Relaxed structures from a DFT study of gaseous CrOBr2; name: dibromooxochromium

They can include metastable forms and fragments. An ion may have rearranged or come apart. Learned potentials proposed many of the starting structures.

The neutral form of CrOBr2 (2 Br, 1 Cr and 1 O atoms, triplet), relaxed in ωB97X-D3(BJ):
4
pbc="F F F"
Cr -0.047 0.067 -0.172
O -0.411 0.627 -1.536
Br -1.601 0.026 1.497
Br 2.059 -0.72 0.21

The cation of CrOBr2 (2 Br, 1 Cr and 1 O atoms, charge +1, doublet), relaxed in ωB97X-D3(BJ):
4
pbc="F F F"
Cr -0.123 -0.238 -0.252
O -0.401 0.617 -1.451
Br -1.474 0.074 1.445
Br 1.997 -0.453 0.258

The anion of CrOBr2 (2 Br, 1 Cr and 1 O atoms, charge -1, quartet), relaxed in ωB97X-D3(BJ):
4
pbc="F F F"
Cr -0.047 0.061 -0.177
O -0.459 0.535 -1.649
Br -1.698 0.134 1.59
Br 2.204 -0.73 0.236
